Relaxed crystal structures

NaInSe2 (R-3m), relaxed in r2SCANh:
{"group": "R-3m", "cell": {"a": 3.99, "c": 20.859}, "sites": [["Na", "3a", 0, 0, 0], ["In", "3b", 0, 0, 0.5], ["Se", "6c", 0, 0, 0.2402]]}
